Relaxed structures from a DFT study of these cases:
- an O vacancy with added NH near the interface of amorphous SiO2 on amorphous InGaZnO4 (model 2)
- an O vacancy near the interface of amorphous SiO2 on amorphous InGaZnO4 (model 2)

They can include metastable forms and reference structures, such as a clean host or a free molecule. Learned potentials proposed many of the starting structures, and made any amorphous part.

A periodic cell (Ga20HIn20NO149Si35Zn20, charge +3, net moment 1 μB), relaxed in r2SCAN:
246
Lattice="11 0 0 0 11 0 0 0 26.7144" pbc="T T T"
In 8.369 5.779 0.04
In 10.972 9.058 0.049
O 3.518 9.095 0.139
Zn 9.01 1.176 0.208
O 6.979 1.467 0.182
Zn 10.732 3.537 0.544
O 7.226 3.963 0.541
O 6.706 6.911 0.746
Zn 5.843 0.146 0.865
O 6.758 9.475 0.929
O 9.715 10.578 1.022
Ga 2.524 10.543 1.081
Zn 2.65 7.603 1.198
O 9.733 7.861 1.317
Zn 2.361 2.573 1.645
O 3.914 6.282 1.702
O 4.209 0.089 1.774
O 9.579 2.468 1.836
O 1.457 9.189 1.825
O 1.029 4.123 1.952
O 9.047 5.367 2.083
O 1.603 0.883 2.157
Zn 10.694 6.559 2.295
In 8.465 9.241 2.259
Zn 10.561 0.735 2.408
In 7.862 3.46 2.551
In 5.69 6.68 2.567
O 3.444 3.327 3.002
O 1.424 6.841 3.003
In 2.775 5.257 3.149
O 6.576 2.047 3.404
Ga 4.501 10.285 3.42
O 7.401 7.671 3.477
In 10.993 3.572 3.64
O 6.716 5.085 3.645
Ga 1.596 8.602 3.635
O 8.861 10.82 3.579
Ga 8.453 6.032 3.797
O 3.495 8.787 3.812
O 6.263 10.183 3.866
Zn 4.762 2.389 3.953
Zn 1.858 0.826 4.216
O 0.114 1.65 4.286
Ga 7.313 0.665 4.392
O 9.134 4.093 4.367
O 4.37 6.249 4.432
O 3.785 0.644 4.471
O 9.977 6.801 4.462
O 0.843 10.003 4.617
Zn 10.048 0.137 5.13
O 1.447 4.599 5.087
Zn 6.784 8.66 5.143
Ga 5.686 5.152 5.293
Ga 3.655 7.675 5.5
O 4.534 3.628 5.633
O 1.732 7.775 5.617
O 8.539 1.35 5.699
In 0.194 6.276 6.045
Ga 2.688 3.612 6.131
O 6.064 0.934 6.243
O 6.569 6.683 6.162
O 4.959 8.941 6.158
O 8.155 9.552 6.209
In 9.021 3.258 6.303
In 4.213 0.012 6.445
O 2.309 1.796 6.358
O 7.033 4.16 6.416
Ga 0.966 9.446 6.447
O 10.873 10.947 6.94
Zn 5.894 2.717 6.977
O 9.472 5.244 7.138
O 3.91 6.566 7.073
Zn 7.766 0.295 7.212
O 2.551 9.96 7.245
Ga 7.672 5.742 7.321
Ga 0.813 1.429 7.443
O 10.745 8.326 7.497
O 10.643 2.859 7.625
Zn 5.486 7.623 7.596
Ga 8.933 8.797 7.649
O 2.708 4.058 7.923
O 0.917 6.056 8.11
Ga 2.792 5.909 8.337
O 8.078 7.342 8.394
O 7.736 1.905 8.46
O 4.491 0.393 8.634
Zn 10.896 4.495 8.669
Zn 3.332 2.351 8.806
O 5.226 2.967 8.853
O 8.18 10.04 8.908
O 1.705 1.312 9.093
O 6.961 5.263 9.074
In 3.421 9.632 9.067
Ga 0.509 7.75 9.205
O 2.427 7.664 9.406
O 5.136 8.288 9.375
In 6.116 1.202 9.713
Ga 5.438 4.553 9.733
Ga 8.759 2.596 9.843
Ga 8.543 6.142 9.853
O 3.892 5.572 9.978
O 9.305 4.373 10.148
O 0.316 9.497 10.119
Zn 9.694 10.592 10.056
O 10.146 1.484 10.237
O 10.207 6.983 10.258
In 6.91 8.879 10.397
Ga 0.873 2.151 10.489
O 0.892 4.052 10.623
O 3.25 2.933 10.785
Ga 3.801 7.422 10.892
O 7.531 2.081 11.177
O 3.244 9.481 11.151
O 5.978 10.696 11.232
O 7.76 7.076 11.254
Ga 2.566 4.63 11.384
H 3.671 2.502 11.536
O 5.614 4.075 11.599
O 8.622 9.721 11.587
In 1.394 10.228 11.704
Zn 10.43 4.765 11.834
O 1.242 1.263 12.064
O 2.706 6.428 12.095
O 5.253 7.978 12.078
In 9.624 7.971 12.236
N 5.313 5.011 12.541
In 7.527 0.328 12.589
Zn 7.22 3.343 12.692
In 4.549 9.817 12.812
O 10.61 6.304 12.916
In 6.729 6.585 13.033
O 2.392 4.011 13.142
O 0.576 8.928 13.259
O 10.322 3.554 13.533
O 8.128 4.847 13.467
Zn 1.296 6.861 13.46
O 6.295 1.954 13.563
O 9.13 0.735 13.721
O 2.658 10.34 13.67
In 1.063 2.438 13.755
O 8.207 7.786 13.93
In 3.758 5.192 14.184
O 5.876 10.595 14.165
Si 1.329 9.838 14.454
Si 9.226 4.232 14.561
O 5.413 6.489 14.665
O 0.367 0.105 14.79
Si 5.797 1.103 14.848
Si 9.725 0.106 15.058
O 2.405 6.622 15.066
O 4.308 1.573 15.274
O 8.316 3.16 15.366
O 9.147 9.648 15.401
O 1.867 2.68 15.529
Si 8.295 8.288 15.484
O 9.925 5.117 15.732
O 1.568 8.984 15.776
O 4.157 8.415 15.896
Si 5.448 7.434 15.991
O 6.762 8.352 16.033
O 6.814 1.189 16.102
Si 3.318 2.534 16.13
O 4.071 4.083 16.12
Si 2.65 7.839 16.153
O 9.476 1.032 16.347
Si 8.183 1.989 16.48
O 9.058 7.353 16.525
Si 9.498 5.92 17.106
O 5.245 6.338 17.166
Si 4.785 4.815 17.473
O 3.151 2.029 17.623
O 2.515 7.489 17.694
O 6.034 3.907 17.86
O 8.285 5.184 17.875
O 8.192 2.55 17.98
O 10.658 6.177 18.191
O 0.764 0.807 18.377
Si 7.519 3.914 18.527
O 3.689 4.814 18.628
Si 2.027 1.8 18.768
O 9.889 9.792 19.24
O 1.399 3.205 19.252
Si 2.6 7.917 19.267
Si 10.874 0.075 19.546
O 3.033 9.452 19.486
Si 10.894 6.562 19.767
O 2.935 1.092 19.905
O 1.162 7.549 19.874
O 3.69 7.022 20.026
O 7.477 3.919 20.131
Si 3.831 5.428 20.14
O 9.938 1.157 20.332
O 9.695 7.44 20.428
O 0.145 5.156 20.547
Si 2.586 10.636 20.514
Si 9.304 9.009 20.591
O 0.988 10.546 20.605
Si 1.278 3.995 20.664
O 5.303 5.197 20.674
O 7.711 9.065 20.948
O 2.688 4.72 21.019
Si 6.548 4.465 21.356
Si 9.397 0.61 21.772
O 1.014 2.864 21.787
O 9.836 10.001 21.82
O 7.775 0.556 21.871
O 3.195 10.559 21.979
O 5.941 3.262 22.249
O 7.342 5.538 22.23
Si 7.239 10.032 22.195
O 5.646 9.897 22.289
O 10.031 1.539 22.929
Si 4.416 10.644 23.006
Si 0.455 2.277 23.17
O 4.911 1.127 23.398
O 9.596 4.993 23.393
O 8.845 7.427 23.388
Si 8.254 5.914 23.503
Si 5.341 2.657 23.6
O 7.821 9.749 23.697
O 1.369 1.226 24.027
O 3.978 3.393 24.169
O 0.46 3.491 24.233
O 0.92 6.03 24.278
Si 8.858 8.705 24.378
O 3.898 9.947 24.365
Si 10.762 4.911 24.475
O 6.475 2.843 24.763
O 3.188 7.382 24.819
O 7.519 5.665 24.896
O 10.28 9.248 24.851
Si 2.034 6.393 25.39
Si 3.989 8.69 25.356
O 5.565 8.332 25.461
Si 1.187 1.282 25.64
Si 3.462 3.546 25.687
O 8.155 8.213 25.801
O 2.742 4.976 25.908
O 10.213 4.938 26.034
O 10.769 1.842 26.208
O 2.371 2.379 26.243
O 1.496 10.825 26.272
Si 6.352 2.921 26.371
Si 6.726 8.255 26.543
O 1.274 7.157 26.609
O 4.745 3.188 26.672

A periodic cell (Ga20HIn20NO149Si35Zn20, charge +3, net moment 1 μB), relaxed in r2SCAN:
246
Lattice="11 0 0 0 11 0 0 0 26.7144" pbc="T T T"
In 8.341 5.755 0.017
In 10.944 9.068 0.061
Zn 8.993 1.185 0.2
O 6.953 1.458 0.194
O 3.519 9.093 0.151
Zn 10.732 3.536 0.53
O 7.212 3.95 0.541
O 6.701 6.899 0.747
Zn 5.815 0.129 0.869
O 6.744 9.468 0.921
O 9.679 10.591 1.025
Ga 2.507 10.539 1.076
Zn 2.639 7.595 1.193
O 9.72 7.899 1.351
Zn 2.377 2.561 1.631
O 3.909 6.268 1.678
O 4.177 0.111 1.778
O 9.579 2.471 1.831
O 1.431 9.192 1.809
O 1.042 4.113 1.924
O 1.558 0.89 2.142
O 9.036 5.377 2.051
Zn 10.685 6.56 2.268
In 8.435 9.271 2.279
Zn 10.515 0.736 2.422
In 7.857 3.455 2.551
In 5.675 6.676 2.564
O 3.444 3.313 3.001
O 1.422 6.829 2.972
In 2.781 5.248 3.132
Ga 4.484 10.297 3.426
O 6.582 2.074 3.464
O 7.379 7.684 3.478
In 0.019 3.559 3.612
O 6.726 5.091 3.645
Ga 1.57 8.594 3.612
O 8.848 10.858 3.6
Ga 8.447 6.051 3.761
O 3.478 8.783 3.756
O 6.26 10.209 3.817
Zn 4.755 2.394 3.987
Zn 1.83 0.79 4.156
O 9.153 4.085 4.312
O 0.121 1.668 4.355
O 4.384 6.245 4.407
O 9.971 6.813 4.426
O 3.744 0.646 4.476
Ga 7.279 0.673 4.464
O 0.834 10.006 4.595
O 1.456 4.591 5.075
Zn 6.757 8.688 5.12
Zn 10.02 0.13 5.158
Ga 5.694 5.137 5.296
Ga 3.647 7.692 5.441
O 1.714 7.784 5.559
O 4.534 3.641 5.652
O 8.513 1.309 5.798
In 0.205 6.288 5.997
Ga 2.699 3.63 6.147
O 4.945 8.965 6.08
O 6.039 0.922 6.229
In 9.045 3.24 6.219
O 6.557 6.641 6.199
O 8.109 9.548 6.216
O 7.065 4.127 6.409
Ga 0.98 9.441 6.429
In 4.164 0.052 6.471
O 2.385 1.803 6.486
O 10.889 10.927 6.925
O 9.521 5.219 7.041
O 3.847 6.627 7.016
Zn 5.954 2.685 7.054
Zn 7.682 0.291 7.336
Ga 7.723 5.709 7.309
O 2.558 9.911 7.265
Ga 0.801 1.411 7.433
Zn 5.461 7.644 7.53
O 10.753 8.331 7.474
O 10.605 2.81 7.598
Ga 8.933 8.765 7.612
O 2.583 4.095 7.934
O 0.895 6.095 8.104
Ga 2.776 5.949 8.314
O 8.168 7.264 8.383
Zn 10.903 4.483 8.505
O 4.411 0.447 8.649
O 7.514 1.848 8.637
Zn 3.22 2.348 8.751
O 5.094 3.119 8.782
O 8.239 9.985 8.89
O 1.583 1.318 9.134
O 7.178 5.084 9.094
In 3.49 9.593 9.076
Ga 0.507 7.779 9.189
O 5.258 8.405 9.26
O 2.397 7.686 9.468
Ga 5.511 4.675 9.657
O 4.042 5.801 9.733
Ga 8.596 2.667 9.905
Ga 8.649 6.107 9.864
In 5.758 1.437 9.981
O 9.517 4.341 10.117
O 0.291 9.513 10.138
Zn 9.672 10.595 10.064
O 10.262 6.995 10.296
O 9.961 1.503 10.351
In 6.949 8.909 10.366
Ga 0.688 2.1 10.509
O 1.212 3.879 10.839
O 3.679 2.287 10.859
Ga 3.753 7.295 10.95
O 7.781 7.03 11.235
O 3.294 9.393 11.182
O 7.358 2.325 11.289
O 5.973 10.714 11.28
H 3.142 1.659 11.37
N 4.951 4.4 11.508
Ga 2.975 4.131 11.556
O 8.601 9.713 11.603
In 1.447 10.181 11.681
Zn 10.685 4.773 11.794
O 1.283 1.223 12.044
O 5.281 7.874 12.052
In 9.661 7.965 12.226
O 2.883 6.204 12.252
In 7.527 0.39 12.57
O 5.511 4.714 12.689
In 4.61 9.755 12.818
O 10.671 6.295 12.912
Zn 7.134 3.395 12.961
In 6.793 6.571 13.019
O 2.705 3.707 13.321
O 0.639 8.892 13.253
Zn 1.369 6.85 13.416
O 10.434 3.574 13.549
O 8.191 4.898 13.521
O 6.254 1.888 13.62
O 9.149 0.733 13.696
O 2.703 10.337 13.657
In 1.104 2.341 13.806
O 8.255 7.788 13.916
In 3.759 5.23 14.234
O 5.891 10.521 14.224
Si 1.378 9.829 14.438
Si 9.314 4.24 14.56
O 5.469 6.436 14.625
O 0.386 0.086 14.739
Si 5.794 1.02 14.91
Si 9.745 0.1 15.032
O 2.391 6.615 15.106
O 8.362 3.139 15.304
O 4.318 1.48 15.377
O 9.162 9.652 15.399
Si 8.342 8.273 15.472
O 1.833 2.538 15.624
O 9.987 5.078 15.777
O 1.622 9.011 15.781
O 4.198 8.371 15.85
Si 5.486 7.389 15.965
O 6.807 8.288 16.025
O 6.864 1.166 16.117
O 4.062 4.038 16.127
Si 3.315 2.478 16.171
Si 2.68 7.847 16.163
O 9.527 1.039 16.317
Si 8.229 1.99 16.452
O 9.132 7.345 16.497
Si 9.53 5.915 17.119
O 5.244 6.289 17.122
Si 4.782 4.773 17.471
O 3.188 2.047 17.695
O 2.561 7.527 17.709
O 8.246 2.584 17.939
O 6.045 3.884 17.857
O 8.277 5.211 17.862
O 10.669 6.171 18.222
O 0.776 0.815 18.401
Si 7.537 3.92 18.51
O 3.692 4.818 18.628
Si 2.034 1.812 18.805
O 9.888 9.8 19.249
O 1.396 3.22 19.269
Si 2.624 7.932 19.289
O 3.052 9.466 19.52
Si 10.877 0.079 19.56
Si 10.911 6.574 19.792
O 1.181 7.559 19.879
O 2.919 1.106 19.964
O 3.709 7.024 20.038
O 7.497 3.909 20.115
Si 3.845 5.428 20.14
O 9.937 1.161 20.342
O 9.712 7.453 20.448
Si 2.579 10.64 20.549
O 0.163 5.174 20.582
O 5.322 5.184 20.65
Si 9.306 9.018 20.603
O 0.982 10.533 20.62
Si 1.289 4.006 20.683
O 2.708 4.721 21.028
O 7.711 9.068 20.952
Si 6.568 4.46 21.341
Si 9.391 0.619 21.782
O 1.019 2.87 21.797
O 9.83 10.01 21.834
O 7.769 0.558 21.88
O 3.176 10.546 22.018
O 7.36 5.547 22.199
Si 7.232 10.033 22.199
O 5.96 3.271 22.25
O 5.638 9.901 22.286
O 10.022 1.555 22.934
Si 4.416 10.648 23.019
Si 0.45 2.283 23.176
O 4.91 1.137 23.382
O 9.594 4.987 23.384
O 8.851 7.425 23.389
Si 8.255 5.912 23.486
Si 5.343 2.664 23.595
O 7.807 9.74 23.702
O 1.361 1.224 24.024
O 3.979 3.4 24.159
O 0.465 3.498 24.237
O 0.908 6.04 24.269
Si 8.849 8.7 24.383
O 3.922 9.966 24.395
Si 10.757 4.916 24.47
O 6.469 2.834 24.768
O 3.168 7.401 24.814
O 7.502 5.653 24.869
O 10.265 9.257 24.859
Si 2.02 6.403 25.383
Si 3.987 8.691 25.366
O 5.557 8.307 25.464
Si 1.177 1.281 25.636
Si 3.45 3.552 25.674
O 8.149 8.192 25.801
O 2.732 4.983 25.89
O 10.2 4.94 26.025
O 10.755 1.841 26.195
O 2.361 2.381 26.232
O 1.487 10.825 26.266
Si 6.333 2.909 26.375
Si 6.72 8.243 26.544
O 1.257 7.157 26.606
O 4.727 3.191 26.667

A periodic cell (Ga20HIn20NO149Si35Zn20, charge +1, net moment 1 μB), relaxed in r2SCAN:
246
Lattice="11 0 0 0 11 0 0 0 26.7144" pbc="T T T"
In 8.389 5.791 0.074
In 10.971 9.048 0.05
Zn 9.012 1.179 0.229
O 6.975 1.464 0.165
O 3.513 9.06 0.151
O 7.236 3.962 0.535
Zn 10.726 3.53 0.598
O 6.698 6.91 0.734
Zn 5.865 0.166 0.929
O 6.772 9.485 0.897
O 9.722 10.562 0.99
Ga 2.527 10.526 1.091
Zn 2.642 7.572 1.224
O 9.713 7.829 1.288
Zn 2.355 2.556 1.705
O 3.932 6.246 1.677
O 4.209 0.074 1.776
O 9.547 2.432 1.806
O 1.422 9.186 1.807
O 1.021 4.088 2.003
O 1.603 0.86 2.148
O 9.069 5.344 2.089
Zn 10.689 6.582 2.339
In 8.469 9.249 2.252
Zn 10.551 0.734 2.436
In 7.88 3.455 2.574
In 5.698 6.671 2.568
O 3.488 3.318 3.005
O 1.462 6.847 2.951
In 2.804 5.247 3.159
O 6.594 2.033 3.381
O 7.441 7.662 3.442
Ga 4.545 10.281 3.437
O 8.925 10.833 3.542
O 6.734 5.088 3.63
Ga 1.611 8.608 3.625
O 3.519 8.77 3.694
In 0.025 3.61 3.757
Ga 8.471 6.009 3.816
O 6.341 10.211 3.758
Zn 4.806 2.405 4.019
Zn 1.902 0.833 4.218
O 0.16 1.654 4.273
Ga 7.354 0.681 4.411
O 9.129 4.085 4.404
O 4.411 6.258 4.4
O 10.032 6.776 4.421
O 3.828 0.638 4.475
O 0.904 10.028 4.615
Zn 10.075 0.117 5.147
O 1.507 4.649 5.076
Zn 6.865 8.697 5.095
Ga 5.716 5.17 5.308
Ga 3.699 7.718 5.428
O 1.78 7.801 5.548
O 4.567 3.654 5.629
O 8.603 1.35 5.663
O 5 9.02 5.954
Ga 2.741 3.642 6.115
In 0.232 6.353 6.082
O 6.628 6.758 6.113
O 8.261 9.596 6.109
O 6.132 0.989 6.227
O 2.381 1.821 6.347
In 8.996 3.25 6.405
O 7.036 4.255 6.388
In 4.279 0.06 6.476
Ga 1.076 9.493 6.458
O 10.963 10.977 6.931
O 3.959 6.676 7.011
O 9.553 5.312 7.106
Zn 6.063 2.747 7.175
Zn 7.804 0.396 7.277
Ga 7.744 5.83 7.283
O 2.663 9.926 7.284
Ga 0.866 1.484 7.414
O 10.842 8.342 7.437
O 10.811 2.982 7.471
Zn 5.537 7.77 7.473
Ga 9.026 8.869 7.574
O 2.747 4.119 7.894
O 7.93 2.275 8.167
O 1.042 6.128 8.161
Ga 2.931 5.963 8.325
O 8.199 7.412 8.341
O 4.431 0.642 8.567
Zn 10.975 4.54 8.609
Zn 3.325 2.433 8.725
O 8.318 10.138 8.792
O 5.276 3.144 8.955
O 7.211 5.237 9.024
O 5.383 8.758 9.039
O 1.662 1.443 9.099
Ga 0.629 7.837 9.209
In 3.516 9.747 9.186
O 2.539 7.787 9.549
Ga 8.616 2.731 9.795
Ga 5.646 4.738 9.84
O 4.114 5.775 9.778
Ga 8.709 6.194 9.797
O 0.431 9.586 10.035
Zn 9.761 10.576 10.036
O 9.507 4.399 10.141
In 5.573 1.399 10.174
O 9.937 1.507 10.18
O 10.318 7.071 10.237
In 6.99 8.947 10.304
Ga 0.651 2.003 10.504
O 1.07 3.81 10.833
O 3.698 2.429 10.97
O 7.378 2.184 11.106
Ga 3.673 7.11 11.108
O 3.399 10.618 11.075
O 7.858 7.124 11.163
O 6.068 10.68 11.246
H 3.261 1.623 11.326
O 8.681 9.735 11.545
Ga 2.719 3.922 11.674
N 5.926 4.743 11.713
In 1.497 10.076 11.74
O 5.278 7.935 11.831
Zn 10.562 4.68 11.908
O 1.011 1.14 12.079
O 3.125 5.641 12.226
In 9.633 7.94 12.24
O 2.672 8.237 12.285
In 7.567 0.366 12.498
Zn 6.852 3.403 12.721
In 4.348 9.679 12.749
O 10.781 6.305 12.843
In 6.651 6.462 12.783
Zn 1.43 7.085 13.236
O 0.292 9.061 13.321
O 2.608 3.402 13.424
O 6.212 1.838 13.529
O 8.083 4.736 13.525
O 10.34 3.469 13.596
O 9.01 0.717 13.825
O 8.143 7.598 13.824
O 2.446 10.476 13.796
In 0.928 2.106 13.902
O 5.639 10.483 14.143
In 3.464 5.077 14.295
O 5.258 6.255 14.423
Si 1.142 9.86 14.499
Si 9.169 4.094 14.574
Si 5.625 0.981 14.783
O 0.179 0.088 14.99
O 2.17 6.518 15.085
Si 9.531 10.991 15.139
O 4.16 1.511 15.241
O 8.975 9.501 15.329
O 8.292 3.017 15.42
Si 8.165 8.116 15.361
O 4.022 8.258 15.648
O 1.653 2.488 15.726
Si 5.295 7.256 15.733
O 9.855 5.004 15.75
O 6.602 8.165 15.813
O 1.428 8.92 15.77
O 6.609 1.124 16.072
Si 3.173 2.404 16.147
Si 2.519 7.776 16.079
O 3.897 3.975 16.154
O 9.204 0.797 16.489
Si 7.993 1.86 16.504
O 8.876 7.23 16.485
O 5.094 6.223 16.965
Si 9.4 5.831 17.078
Si 4.656 4.744 17.44
O 3.167 1.942 17.677
O 2.535 7.506 17.65
O 5.92 3.885 17.869
O 8.228 5.073 17.895
O 7.986 2.431 18.009
O 10.555 6.169 18.158
O 0.744 0.776 18.405
Si 7.404 3.839 18.527
O 3.621 4.83 18.646
Si 2.011 1.766 18.792
Si 2.562 7.915 19.221
O 1.388 3.183 19.253
O 9.856 9.772 19.254
O 2.983 9.451 19.473
Si 10.845 0.048 19.563
Si 10.839 6.545 19.72
O 1.111 7.532 19.793
O 2.883 1.079 19.975
O 3.634 7.034 20.025
O 7.378 3.876 20.134
Si 3.784 5.441 20.151
O 9.916 1.136 20.348
O 9.664 7.422 20.431
O 0.111 5.142 20.504
Si 2.546 10.605 20.538
Si 9.272 8.989 20.601
O 0.948 10.506 20.631
Si 1.244 3.985 20.655
O 5.25 5.223 20.71
O 2.642 4.726 21.031
O 7.679 9.054 20.959
Si 6.489 4.45 21.369
Si 9.38 0.592 21.79
O 0.971 2.859 21.781
O 9.805 9.979 21.833
O 7.757 0.546 21.886
O 3.172 10.492 21.993
O 5.869 3.248 22.25
O 7.324 5.488 22.248
Si 7.222 10.022 22.214
O 5.631 9.889 22.311
O 10.024 1.516 22.944
Si 4.388 10.622 23.024
Si 0.445 2.267 23.18
O 4.864 1.116 23.395
O 9.599 4.992 23.397
O 8.804 7.413 23.363
Si 8.243 5.89 23.513
Si 5.3 2.644 23.615
O 7.819 9.74 23.706
O 1.371 1.225 24.03
O 3.947 3.384 24.183
O 0.457 3.487 24.227
O 0.919 6.019 24.277
Si 8.854 8.679 24.373
O 3.88 9.933 24.385
Si 10.76 4.903 24.49
O 6.451 2.834 24.756
O 3.191 7.365 24.808
O 10.29 9.193 24.831
O 7.536 5.645 24.916
Si 2.032 6.388 25.392
O 5.563 8.321 25.447
Si 3.984 8.669 25.372
Si 1.195 1.279 25.653
Si 3.453 3.542 25.712
O 8.149 8.192 25.786
O 2.732 4.973 25.916
O 10.219 4.92 26.044
O 10.778 1.845 26.203
O 2.374 2.373 26.255
O 1.516 10.817 26.26
Si 6.357 2.924 26.375
Si 6.724 8.254 26.536
O 1.276 7.159 26.598
O 4.75 3.199 26.674

A periodic cell (Ga20HIn20NO149Si35Zn20, charge +1, net moment 1 μB), relaxed in r2SCAN:
246
Lattice="11 0 0 0 11 0 0 0 26.7144" pbc="T T T"
In 8.36 5.729 0.052
In -0.001 9.029 0.09
Zn 9.002 1.179 0.233
O 6.966 1.426 0.165
O 3.519 9.053 0.163
O 7.227 3.92 0.536
Zn 10.716 3.516 0.607
O 6.701 6.878 0.74
Zn 5.867 0.131 0.945
O 6.791 9.456 0.908
Ga 2.542 10.515 1.119
O 9.714 10.573 1.053
Zn 2.655 7.557 1.236
O 9.743 7.855 1.342
Zn 2.339 2.547 1.699
O 3.941 6.222 1.673
O 4.225 0.045 1.811
O 9.534 2.405 1.792
O 1.432 9.181 1.824
O 1.007 4.068 2.009
O 9.066 5.331 2.069
O 1.617 0.848 2.183
Zn 10.696 6.544 2.342
In 8.447 9.207 2.294
Zn 10.569 0.736 2.47
In 7.885 3.428 2.581
In 5.704 6.634 2.574
O 1.478 6.831 2.928
O 3.493 3.306 2.975
In 2.817 5.235 3.171
O 6.593 2.014 3.397
O 7.45 7.628 3.451
Ga 4.578 10.248 3.472
O 8.998 10.834 3.534
O 6.746 5.057 3.623
Ga 1.61 8.58 3.639
O 3.523 8.755 3.707
O 6.399 10.191 3.748
In 0.057 3.597 3.79
Ga 8.484 5.973 3.818
Zn 4.79 2.39 4.006
O 0.128 1.612 4.236
Zn 1.915 0.838 4.305
O 9.137 4.045 4.387
O 4.426 6.241 4.395
O 10.059 6.717 4.412
O 3.872 0.606 4.508
Ga 7.295 0.693 4.492
O 0.874 10.005 4.623
O 1.528 4.64 5.061
Zn 6.896 8.652 5.121
Zn 10.044 10.992 5.186
Ga 5.721 5.133 5.307
Ga 3.716 7.706 5.432
O 1.785 7.774 5.529
O 4.564 3.628 5.598
O 8.649 1.296 5.663
O 5.043 9.006 5.94
O 8.402 9.539 6.005
Ga 2.752 3.621 6.114
In 0.234 6.32 6.116
O 6.632 6.727 6.098
O 6.2 0.949 6.224
O 2.311 1.808 6.221
In 9.038 3.253 6.405
O 7.044 4.218 6.364
In 4.325 0.04 6.52
Ga 1.095 9.457 6.462
O 10.978 10.971 6.909
O 3.962 6.667 7.001
O 9.546 5.304 7.091
Zn 6.118 2.716 7.23
O 2.688 9.885 7.25
Zn 7.856 0.421 7.347
Ga 7.74 5.798 7.281
Ga 0.876 1.494 7.398
O 10.873 3.024 7.424
O 10.87 8.318 7.431
Zn 5.552 7.723 7.486
Ga 9.046 8.834 7.554
O 2.783 4.107 7.875
O 8.014 2.297 8.109
O 1.053 6.086 8.169
Ga 2.953 5.954 8.338
O 8.192 7.4 8.311
O 4.418 0.626 8.57
Zn 0.026 4.485 8.719
O 8.35 10.12 8.737
Zn 3.33 2.508 8.854
O 5.374 3.073 8.96
O 7.186 5.242 9.011
O 5.404 8.767 9.008
O 1.667 1.42 9.058
Ga 0.644 7.811 9.217
In 3.52 9.724 9.174
O 2.551 7.757 9.529
Ga 8.585 2.688 9.804
O 4.164 5.782 9.761
Ga 8.695 6.171 9.785
Ga 5.655 4.663 9.866
O 0.461 9.565 10.022
Zn 9.783 10.55 10.019
O 9.948 1.483 10.097
O 9.454 4.373 10.149
O 10.308 7.053 10.207
In 6.961 8.92 10.331
In 5.277 1.372 10.419
Ga 0.67 1.955 10.489
O 3.662 2.653 10.828
O 0.982 3.794 10.778
O 7.353 2.115 11.083
Ga 3.681 7.081 11.108
O 3.448 10.59 11.052
O 7.862 7.107 11.153
O 6.049 10.632 11.297
O 8.684 9.718 11.502
Ga 2.646 3.886 11.645
N 5.889 4.709 11.748
In 1.533 10.092 11.729
O 5.292 7.895 11.824
Zn 10.511 4.634 11.931
O 0.883 1.085 12.075
H 4.926 4.665 12.063
O 3.018 5.642 12.213
In 9.637 7.925 12.223
O 2.688 8.242 12.269
In 7.59 0.369 12.452
Zn 6.945 3.375 12.686
In 4.367 9.65 12.75
O 10.772 6.284 12.817
In 6.678 6.407 12.775
Zn 1.436 7.053 13.175
O 0.286 9.038 13.292
O 2.541 3.404 13.414
O 6.189 1.82 13.488
O 8.137 4.723 13.523
O 10.357 3.431 13.616
O 8.973 0.699 13.837
O 8.142 7.581 13.805
O 2.416 10.482 13.783
In 0.939 2.047 13.896
O 5.602 10.463 14.174
In 3.389 5.058 14.298
O 5.219 6.212 14.397
Si 1.117 9.84 14.477
Si 9.197 4.073 14.59
Si 5.612 0.976 14.758
O 0.149 0.058 14.983
O 2.122 6.508 15.079
Si 9.504 10.966 15.141
O 4.153 1.52 15.227
Si 8.148 8.087 15.345
O 8.952 9.475 15.332
O 8.299 3.011 15.431
O 3.999 8.229 15.62
O 1.638 2.444 15.732
Si 5.267 7.22 15.7
O 9.881 4.98 15.769
O 6.58 8.12 15.779
O 1.413 8.916 15.758
O 6.595 1.132 16.05
Si 3.16 2.383 16.147
Si 2.494 7.765 16.062
O 3.86 3.964 16.159
O 9.182 0.77 16.494
Si 7.98 1.844 16.499
O 8.853 7.198 16.473
O 5.069 6.207 16.95
Si 9.396 5.814 17.08
Si 4.639 4.729 17.43
O 2.517 7.501 17.637
O 3.165 1.921 17.68
O 5.91 3.875 17.85
O 8.229 5.05 17.898
O 7.967 2.407 18.009
O 10.539 6.171 18.168
O 0.739 0.764 18.421
Si 7.391 3.82 18.516
O 3.625 4.812 18.656
Si 2.013 1.751 18.798
Si 2.554 7.906 19.206
O 1.393 3.169 19.262
O 9.854 9.759 19.278
O 2.969 9.443 19.464
Si 10.842 0.038 19.578
Si 10.837 6.534 19.728
O 1.111 7.518 19.797
O 2.882 1.066 19.986
O 3.634 7.03 20.009
O 7.354 3.861 20.125
Si 3.784 5.44 20.152
O 9.91 1.121 20.368
O 0.11 5.128 20.509
O 9.671 7.408 20.459
Si 2.543 10.588 20.539
Si 9.278 8.974 20.625
O 0.945 10.498 20.649
Si 1.249 3.976 20.66
O 5.245 5.235 20.733
O 2.642 4.727 21.036
O 7.686 9.035 20.988
Si 6.489 4.452 21.364
Si 9.383 0.577 21.812
O 0.979 2.852 21.793
O 7.761 0.527 21.926
O 9.808 9.964 21.861
O 3.176 10.456 21.992
O 7.352 5.489 22.224
Si 7.228 10.001 22.241
O 5.875 3.258 22.262
O 5.637 9.868 22.336
O 10.031 1.507 22.961
Si 4.385 10.607 23.026
Si 0.456 2.253 23.188
O 4.849 1.11 23.375
O 9.611 4.963 23.398
O 8.849 7.391 23.394
Si 8.26 5.871 23.501
Si 5.294 2.632 23.611
O 7.818 9.706 23.736
O 1.375 1.203 24.041
O 3.942 3.37 24.189
O 0.476 3.471 24.242
O 0.922 6.009 24.289
Si 8.862 8.658 24.402
O 3.884 9.927 24.398
Si 10.769 4.884 24.494
O 6.442 2.799 24.76
O 3.197 7.356 24.822
O 7.525 5.615 24.891
O 10.278 9.214 24.888
Si 2.037 6.376 25.401
Si 3.99 8.662 25.383
O 5.571 8.313 25.462
Si 1.19 1.26 25.662
Si 3.447 3.525 25.717
O 8.161 8.142 25.806
O 2.733 4.959 25.925
O 10.215 4.902 26.044
O 10.769 1.821 26.207
O 2.363 2.36 26.263
O 1.513 10.806 26.292
Si 6.343 2.884 26.375
Si 6.732 8.224 26.548
O 1.282 7.15 26.608
O 4.741 3.167 26.678
